Relaxed surfaces of RhAl4F15 (R-3c)

Miller indices refer to the conventional cell with roughly a = 4.8 Å, c = 63.6 Å. A slab's termination, or an adsorbate's site, needn't be the most stable one. Unless it was free, the lattice is the bulk crystal's, which may come from another functional.

A (11-20) slab (40 Al, 150 F and 10 Rh atoms), relaxed in r2SCAN:
200
Lattice="8.3873 0 0 2.7958 21.3397 0 0 0 25.983" pbc="T T F"
F 3.424 12.891 6.781
F 4.963 19.118 6.781
F 7.871 1.759 6.884
F 8.941 4.639 6.88
F 5.037 6.031 6.88
F 6.108 8.911 6.884
F 7.877 14.518 6.905
F 8.898 17.492 6.905
F 2.825 1.146 7.258
F 2.766 9.524 7.258
F 5.529 1.31 7.583
F 8.45 9.36 7.583
F 2.796 5.335 7.83
F 5.563 13.965 7.768
F 2.825 18.044 7.768
Rh 4.066 0.099 8.181
Al 7.01 2.187 8.219
Al 6.969 8.483 8.219
Rh 1.525 10.571 8.181
Al 4.23 12.84 8.22
Al 4.158 19.17 8.22
Al 1.374 4.298 8.264
Al 4.218 6.372 8.264
Al 7.04 14.911 8.266
Al 9.735 17.099 8.266
F 8.398 3.205 8.86
F 5.581 7.465 8.86
F 2.971 11.715 8.92
F 5.456 11.755 8.906
F 8.387 16.005 8.859
F 2.931 20.254 8.906
F 5.416 20.294 8.92
F 5.916 3.336 9.049
F 8.063 7.334 9.049
F 2.467 15.927 9.014
F 5.92 16.082 9.014
F 2.528 3.209 9.089
F 3.064 7.461 9.089
F 8.568 11.838 9.108
F 8.207 20.172 9.108
F 7.072 1.105 9.617
F 4.509 5.31 9.647
F 1.083 5.36 9.647
F 6.907 9.565 9.617
F 3.866 13.926 9.567
F 4.522 18.084 9.567
F 7.242 13.862 9.664
F 9.533 18.147 9.664
F 4.022 1.133 9.798
F 1.569 9.537 9.798
F 1.455 1.171 9.977
F 4.137 9.499 9.977
F 9.769 13.924 10.098
F 7.005 18.085 10.098
F 6.989 5.335 10.171
Al 2.771 14.964 10.541
Al 5.616 17.046 10.541
Rh 8.376 -0.002 10.572
Al 2.778 2.22 10.579
Al 5.612 4.275 10.591
Al 8.367 6.395 10.591
Al 2.813 8.45 10.579
Rh 5.602 10.671 10.572
Al 8.413 12.836 10.567
Al 8.361 19.173 10.567
F 4.194 16.005 10.937
F 4.203 3.232 11.037
F 1.388 7.437 11.037
F 7.077 11.807 11.216
F 9.698 20.202 11.216
F 9.635 11.837 11.421
F 7.14 20.172 11.421
F 6.723 3.227 11.536
F 1.685 3.288 11.527
F 3.906 7.382 11.527
F 7.255 7.443 11.536
F 4.321 11.851 11.506
F 6.683 15.966 11.498
F 10.092 16.043 11.498
F 4.067 20.159 11.506
F 8.117 13.903 12.024
F 3.093 13.955 12.017
F 5.295 18.054 12.017
F 8.657 18.106 12.024
F 2.917 1.186 12.057
F 5.284 5.303 12.055
F 8.695 5.367 12.055
F 2.675 9.484 12.057
F 8.195 1.144 12.17
F 5.784 9.526 12.17
F 5.657 1.174 12.381
F 8.322 9.496 12.381
F 5.59 13.921 12.508
F 2.797 18.089 12.508
F 2.796 5.335 12.57
Rh 4.194 0 12.992
Al 6.99 2.215 13.006
Al 1.403 4.286 13.012
Al 4.189 6.384 13.012
Al 6.989 8.455 13.006
Rh 1.398 10.67 12.992
Al 4.194 12.884 12.977
Al 6.994 14.956 12.971
Al 9.781 17.053 12.971
Al 4.193 19.125 12.977
F 8.387 16.005 13.413
F 8.386 3.251 13.475
F 5.593 7.419 13.475
F 2.861 11.843 13.602
F 5.526 20.166 13.602
F 5.399 11.814 13.813
F 2.988 20.196 13.813
F 8.508 11.855 13.926
F 2.488 15.973 13.928
F 5.899 16.036 13.928
F 8.266 20.154 13.926
F 2.526 3.233 13.959
F 5.889 3.285 13.966
F 3.066 7.436 13.959
F 8.09 7.385 13.966
F 3.928 13.897 14.447
F 4.46 18.112 14.447
F 7.117 1.181 14.477
F 1.091 5.297 14.485
F 4.501 5.373 14.485
F 6.862 9.489 14.477
F 7.277 13.958 14.456
F 9.498 18.052 14.456
F 4.043 1.167 14.562
F 1.548 9.502 14.562
F 1.485 1.137 14.767
F 4.106 9.532 14.767
F 9.795 13.902 14.946
F 6.98 18.107 14.946
F 6.989 5.335 15.046
Rh 0.011 0.002 15.411
Al 2.822 2.167 15.416
Al 5.567 4.294 15.442
Al 8.412 6.376 15.442
Al 2.77 8.503 15.416
Rh 5.581 10.668 15.411
Al 8.37 12.89 15.404
Al 2.816 14.945 15.392
Al 5.571 17.065 15.392
Al 8.405 19.12 15.404
F 4.194 16.005 15.812
F 4.178 3.255 15.885
F 1.414 7.415 15.885
F 7.046 11.841 16.006
F 9.728 20.169 16.006
F 9.614 11.803 16.185
F 7.161 20.207 16.185
F 1.65 3.192 16.319
F 3.941 7.478 16.319
F 6.675 16.03 16.336
F 10.1 15.979 16.336
F 6.661 3.256 16.416
F 7.318 7.414 16.416
F 4.276 11.775 16.366
F 4.112 20.235 16.366
F 2.976 1.168 16.875
F 2.616 9.502 16.875
F 8.119 13.879 16.894
F 3.12 14.006 16.934
F 5.268 18.004 16.934
F 8.655 18.13 16.894
F 5.263 5.257 16.969
F 8.716 5.412 16.969
F 5.767 1.045 17.063
F 8.252 1.086 17.077
F 2.796 5.335 17.125
F 5.727 9.584 17.077
F 8.212 9.624 17.063
F 5.602 13.875 17.123
F 2.785 18.135 17.123
Al 1.448 4.241 17.717
Al 4.143 6.429 17.717
Al 6.965 14.968 17.719
Al 9.809 17.041 17.719
Al 7.025 2.17 17.763
Al 6.953 8.5 17.763
Rh 9.658 10.768 17.802
Al 4.214 12.856 17.764
Al 4.173 19.153 17.764
Rh 7.117 21.241 17.802
F 8.359 3.295 18.215
F 5.62 7.374 18.215
F 8.387 16.005 18.153
F 2.733 11.98 18.4
F 5.654 20.03 18.4
F 8.417 11.816 18.725
F 8.358 20.194 18.725
F 2.285 3.848 19.078
F 3.306 6.822 19.078
F 5.075 12.429 19.099
F 6.146 15.309 19.103
F 2.242 16.701 19.103
F 3.312 19.581 19.099
F 6.22 2.222 19.202
F 7.759 8.448 19.202

A (01-12) slab (24 Al, 90 F and 6 Rh atoms), relaxed in r2SCAN:
120
Lattice="4.8424 0 0 0 21.522 0 0 0 26.8203" pbc="T T F"
F 2.849 17.978 6.337
F 4.267 7.433 6.434
F 1.968 3.121 7.071
F 0.645 13.183 7.594
F 0.233 15.798 7.631
F 1.613 8.79 7.713
F 0.807 19.339 7.718
Al 0.184 7.883 7.795
Al 2.202 18.335 7.774
F 4.228 0.217 7.951
F 3.156 11.076 8.041
Al 4.839 14.376 8.524
Al 2.541 3.364 8.562
F 3.908 4.401 8.694
F 0.544 6.441 8.718
F 3.168 19.347 8.792
F 4.097 8.679 8.963
F 3.202 14.949 8.983
F 1.966 17.144 8.97
Rh 4.785 20.426 9.182
Rh 2.481 9.838 9.26
F 1.423 4.249 9.531
F 1.547 0.014 9.557
F 2.921 2.07 9.587
F 0.881 10.918 9.616
F 4.35 13.017 9.842
F 0.939 14.983 9.938
Al 4.839 5.289 10.047
Al 2.415 15.914 10.24
F 3.388 6.263 10.37
F 1.781 8.319 10.506
F 0.583 19.007 10.531
F 3.898 16.909 10.566
F 3.871 21.403 10.633
F 3.386 10.735 10.739
Al 2.39 0.84 10.892
Al 0.018 11.776 10.949
F 0.967 1.914 11.232
F 4.35 3.991 11.161
F 0.982 6.108 11.249
F 1.489 12.699 11.468
F 2.937 14.79 11.532
F 1.492 16.877 11.468
Al 2.415 7.179 11.687
Al 0.013 17.854 11.766
F 3.904 8.145 11.962
F 3.37 18.867 12.015
F 3.365 1.81 12.063
F 0.632 10.485 12.124
F 1.769 21.213 12.099
F 3.919 12.562 12.327
Al 4.828 2.784 12.5
Al 2.462 13.535 12.706
F 1.412 3.82 12.845
F 2.909 5.902 12.841
F 1.582 8 13.042
F 4.371 16.66 13.071
F 0.825 18.771 13.105
F 1.012 14.543 13.169
Rh 0 9.127 13.41
Rh 2.421 19.888 13.41
F 0.471 1.593 13.749
F 3.83 3.71 13.652
F 4.017 21.005 13.715
F 3.261 10.253 13.778
F 1.934 12.352 13.979
F 3.43 14.433 13.976
Al 2.381 4.718 14.114
Al 0.014 15.469 14.32
F 0.923 5.691 14.494
F 4.211 7.769 14.696
F 3.074 18.563 14.722
F 1.478 16.443 14.757
F 1.472 20.909 14.805
F 0.939 10.108 14.858
Al 4.829 0.399 15.054
Al 2.427 11.074 15.134
F 1.905 3.463 15.288
F 3.35 1.376 15.352
F 3.354 5.555 15.352
F 3.86 12.145 15.571
F 3.875 16.34 15.588
F 0.493 14.263 15.66
Al 4.824 6.478 15.871
Al 2.452 17.413 15.928
F 1.456 7.518 16.081
F 0.971 18.372 16.188
F 0.945 1.344 16.254
F 3.061 9.934 16.314
F 4.26 20.768 16.289
F 1.455 11.99 16.45
Al 2.427 2.339 16.58
Al 0.004 12.964 16.773
F 3.904 3.27 16.882
F 0.492 5.236 16.978
F 3.961 7.336 17.204
F 1.921 16.183 17.233
F 3.419 14.004 17.29
F 3.295 18.24 17.264
Rh 2.362 8.416 17.56
Rh 0.058 19.35 17.638
F 1.64 3.305 17.837
F 2.877 1.11 17.85
F 0.746 9.575 17.858
F 1.675 20.428 18.028
F 4.298 11.813 18.103
F 0.935 13.852 18.126
Al 0.004 3.878 18.297
Al 2.301 14.89 18.258
F 1.687 7.178 18.779
F 0.614 18.037 18.869
Al 4.658 10.37 19.025
Al 2.64 21.441 19.046
F 3.229 9.464 19.107
F 4.036 20.437 19.102
F 4.609 2.455 19.19
F 4.197 5.07 19.226
F 2.874 15.132 19.749
F 0.575 10.821 20.387
F 1.993 0.276 20.483

A (1 0 -1 10) slab (24 Al, 90 F and 6 Rh atoms), relaxed in r2SCAN:
120
Lattice="4.8424 0 0 0 25.5106 0 0 0 24.9197" pbc="T T F"
F 1.82 19.114 7.041
F 1.879 4.059 7.256
F 2.07 9.158 7.313
F 1.765 24.503 7.298
F 1.065 12.609 7.825
F 3.692 15.107 8.326
F 3.417 2.43 8.388
F 3.355 17.594 8.432
F 3.424 22.689 8.436
F 3.716 20.224 8.471
F 3.914 25.141 8.537
F 3.959 5.054 8.596
F 3.629 7.512 8.607
F 4.125 10.03 8.645
Al 2.27 19.075 8.643
Al 2.47 3.951 8.815
F 3.518 12.368 8.763
Al 2.376 24.178 8.825
Rh 0.068 1.276 8.933
Al 2.582 8.999 8.891
Al 4.575 16.496 9.023
Al 4.684 21.612 9.014
Al 0.196 11.486 9.113
Rh 2.256 13.799 9.125
F 0.879 17.842 9.058
F 1.229 20.521 9.087
F 0.966 22.967 9.136
Al 0.055 6.442 9.177
F 1.489 5.431 9.35
F 1.137 7.838 9.276
F 1.111 15.425 9.299
F 1.064 2.898 9.423
F 1.638 10.506 9.425
F 1.563 0.161 9.532
F 0.902 12.886 10.095
F 2.716 19.021 10.47
F 3.061 3.8 10.585
F 2.828 23.941 10.618
F 4.186 1.159 10.699
F 2.945 8.799 10.745
F 4.022 16.467 10.669
F 4.256 21.529 10.683
F 4.347 6.372 10.828
F 4.398 11.206 10.828
F 3.097 14.093 10.922
F 1.526 17.363 11.8
F 1.448 1.899 11.979
F 0.854 4.686 12.042
F 0.865 19.923 12.038
F 1.353 22.46 12.024
F 0.911 24.951 12.022
F 1.488 7.217 12.226
F 1.065 9.736 12.184
F 0.999 14.638 12.194
F 1.58 12.228 12.323
Al 2.341 18.917 12.251
Al 4.825 0.928 12.389
Al 4.763 21.44 12.409
Al 2.35 23.928 12.399
Rh 2.421 3.563 12.46
Al 0.017 6.199 12.53
Al 2.493 8.71 12.521
Al 0.079 11.197 12.51
Rh 0 16.319 12.46
F 3.262 20.41 12.597
Al 2.501 13.72 12.669
F 3.843 17.999 12.725
F 3.778 22.902 12.736
F 3.355 25.42 12.693
F 3.989 2.441 12.878
F 3.395 5.228 12.941
F 3.931 7.687 12.897
F 3.49 10.178 12.895
F 3.978 12.714 12.882
F 3.317 15.275 13.12
F 1.745 18.544 13.998
F 0.495 0.755 14.092
F 0.445 21.431 14.091
F 0.657 5.968 14.221
F 0.586 11.108 14.237
F 1.897 23.838 14.175
F 1.781 3.327 14.335
F 2.015 8.696 14.302
F 0.821 16.17 14.25
F 2.127 13.616 14.45
F 3.94 19.751 14.825
F 3.279 6.965 15.388
F 3.779 4.229 15.497
F 3.205 22.131 15.495
F 3.353 1.696 15.57
F 3.731 17.213 15.621
F 3.706 24.8 15.643
Al 4.787 0.685 15.743
F 3.876 9.67 15.784
F 3.613 12.116 15.833
Rh 2.586 18.838 15.795
Al 4.646 21.151 15.807
Al 0.158 11.026 15.906
F 3.963 14.795 15.861
Al 0.267 16.141 15.897
Rh 4.775 5.851 15.987
Al 2.261 23.639 16.029
Al 2.372 3.176 16.105
Al 2.466 8.46 16.094
F 1.324 20.27 16.156
F 0.883 2.073 16.324
Al 2.573 13.562 16.277
F 0.717 22.607 16.274
F 1.214 25.125 16.313
F 0.928 7.496 16.383
F 1.126 12.413 16.449
F 1.425 4.697 16.531
F 1.418 9.949 16.484
F 1.487 15.043 16.487
F 1.15 17.53 16.594
F 3.777 20.029 17.094
F 3.077 8.134 17.622
F 2.772 23.48 17.607
F 2.963 3.068 17.664
F 3.023 13.524 17.879

A (0 1 -1 20) slab (40 Al, 150 F and 10 Rh atoms), relaxed in r2SCAN:
200
Lattice="4.8424 0 0 0 35.1712 0 0 0 26.6404" pbc="T T F"
F 3.27 3.05 6.87
F 1.663 13.793 6.9
F 3.187 17.281 6.863
F 1.573 20.636 6.87
F 3.179 31.379 6.9
F 1.655 34.867 6.863
F 3.385 10.195 7.037
F 1.457 27.781 7.037
F 0.897 6.512 7.227
F 3.945 24.097 7.227
F 2.979 5.112 8.229
F 1.863 22.697 8.229
Al 2.462 3.376 8.268
Rh 2.378 6.996 8.265
Al 2.486 17.498 8.332
Al 2.38 20.961 8.268
Rh 2.464 24.581 8.265
Al 2.357 35.084 8.332
F 1.893 1.66 8.415
F 1.74 8.871 8.362
Al 2.511 10.513 8.402
F 2.916 12.267 8.419
Al 2.394 14.007 8.357
F 1.976 15.761 8.435
F 2.949 19.246 8.415
F 3.103 26.457 8.362
Al 2.331 28.099 8.402
F 1.926 29.852 8.419
Al 2.448 31.593 8.357
F 2.866 33.347 8.435
F 0.915 3.911 8.993
F 3.927 21.496 8.993
F 3.904 0.322 9.147
F 0.938 17.907 9.147
F 3.926 14.4 9.205
F 0.916 31.986 9.205
F 4.048 7.561 9.322
F 0.996 10.972 9.273
F 0.795 25.147 9.322
F 3.847 28.558 9.273
F 3.292 3.096 9.811
F 3.474 10.22 9.847
F 1.429 13.731 9.809
F 3.447 17.194 9.79
F 1.551 20.681 9.811
F 1.368 27.806 9.847
F 3.413 31.316 9.809
F 1.395 34.779 9.79
F 1.559 6.688 9.976
F 3.284 24.274 9.976
Al 4.802 0.075 10.73
Al 0.041 17.661 10.73
F 0.597 1.763 10.776
Rh 0.047 3.663 10.783
F 4.294 5.538 10.824
Al 0.04 7.253 10.842
Al 0.069 10.701 10.815
F 4.387 12.433 10.804
Al 0 14.179 10.779
F 0.514 15.917 10.766
F 4.245 19.349 10.776
Rh 4.795 21.249 10.783
F 0.548 23.123 10.824
Al 4.803 24.839 10.842
Al 4.774 28.287 10.815
F 0.455 30.019 10.804
Al 0 31.765 10.779
F 4.328 33.502 10.766
F 0.582 8.975 10.876
F 4.26 26.56 10.876
F 3.317 0.608 11.581
F 1.525 18.194 11.581
F 3.374 14.601 11.723
F 1.469 32.186 11.723
F 1.653 4.223 11.792
F 3.441 7.655 11.845
F 1.514 11.13 11.794
F 3.189 21.808 11.792
F 1.402 25.241 11.845
F 3.328 28.715 11.794
F 3.928 10.468 12.313
F 0.974 13.927 12.296
F 4.041 17.368 12.319
F 0.915 28.054 12.313
F 3.868 31.513 12.296
F 0.802 34.953 12.319
F 1.01 6.972 12.354
F 3.832 24.558 12.354
F 3.954 3.391 12.503
F 0.888 20.977 12.503
Rh 2.421 0.338 13.32
Al 2.472 7.391 13.335
F 1.998 9.131 13.32
Al 2.472 10.87 13.305
F 2.954 12.616 13.271
Al 2.45 14.34 13.259
F 1.836 16.039 13.29
Rh 2.421 17.923 13.32
Al 2.37 24.977 13.335
F 2.844 26.716 13.32
Al 2.37 28.456 13.305
F 1.889 30.201 13.271
Al 2.392 31.925 13.259
F 3.006 33.625 13.29
F 1.836 2.222 13.351
Al 2.45 3.922 13.381
F 2.954 5.646 13.37
F 3.006 19.808 13.351
Al 2.392 21.507 13.381
F 1.889 23.231 13.37
F 3.954 14.87 14.137
F 0.888 32.456 14.137
F 4.041 0.894 14.321
F 0.974 4.334 14.345
F 3.928 7.793 14.328
F 1.01 11.289 14.287
F 0.802 18.479 14.321
F 3.868 21.92 14.345
F 0.915 25.379 14.328
F 3.832 28.875 14.287
F 1.514 7.132 14.846
F 3.441 10.606 14.796
F 1.653 14.039 14.849
F 3.328 24.717 14.846
F 1.402 28.192 14.796
F 3.189 31.624 14.849
F 3.374 3.661 14.918
F 1.469 21.246 14.918
F 1.525 0.067 15.059
F 3.317 17.653 15.059
F 4.387 5.828 15.837
Al 0.069 7.56 15.825
F 0.582 9.287 15.765
Al 0.04 11.008 15.799
F 4.294 12.724 15.816
F 0.455 23.414 15.837
Al 4.774 25.146 15.825
F 4.26 26.872 15.765
Al 4.803 28.594 15.799
F 0.548 30.309 15.816
Al 0.041 0.6 15.911
F 0.514 2.345 15.875
Al 0 4.082 15.861
Rh 0.047 14.598 15.858
F 0.597 16.498 15.864
Al 4.802 18.186 15.911
F 4.328 19.93 15.875
Al 0 21.668 15.861
Rh 4.795 32.184 15.858
F 4.245 34.084 15.864
F 1.559 11.573 16.665
F 3.284 29.159 16.665
F 1.429 4.531 16.832
F 3.474 8.041 16.794
F 3.292 15.166 16.83
F 3.413 22.116 16.832
F 1.368 25.627 16.794
F 1.551 32.751 16.83
F 3.447 1.068 16.85
F 1.395 18.653 16.85
F 4.048 10.7 17.318
F 0.795 28.286 17.318
F 3.926 3.861 17.436
F 0.996 7.289 17.368
F 0.916 21.447 17.436
F 3.847 24.875 17.368
F 0.938 0.354 17.493
F 3.904 17.94 17.493
F 0.915 14.351 17.647
F 3.927 31.936 17.647
F 1.976 2.5 18.206
F 2.916 5.995 18.221
Al 2.511 7.748 18.238
F 1.893 16.601 18.225
F 2.866 20.086 18.206
F 1.926 23.58 18.221
Al 2.331 25.334 18.238
F 2.949 34.187 18.225
Al 2.486 0.763 18.308
Al 2.394 4.254 18.283
F 1.74 9.39 18.278
Al 2.357 18.349 18.308
Al 2.448 21.84 18.283
F 3.103 26.976 18.278
Rh 2.378 11.266 18.376
F 2.979 13.15 18.412
Al 2.462 14.886 18.372
Rh 2.464 28.851 18.376
F 1.863 30.735 18.412
Al 2.38 32.471 18.372
F 0.897 11.75 19.414
F 3.945 29.335 19.414
F 3.385 8.066 19.603
F 1.457 25.652 19.603
F 1.663 4.468 19.741
F 3.179 22.054 19.741
F 3.187 0.98 19.777
F 3.27 15.211 19.77
F 1.655 18.566 19.777
F 1.573 32.797 19.77
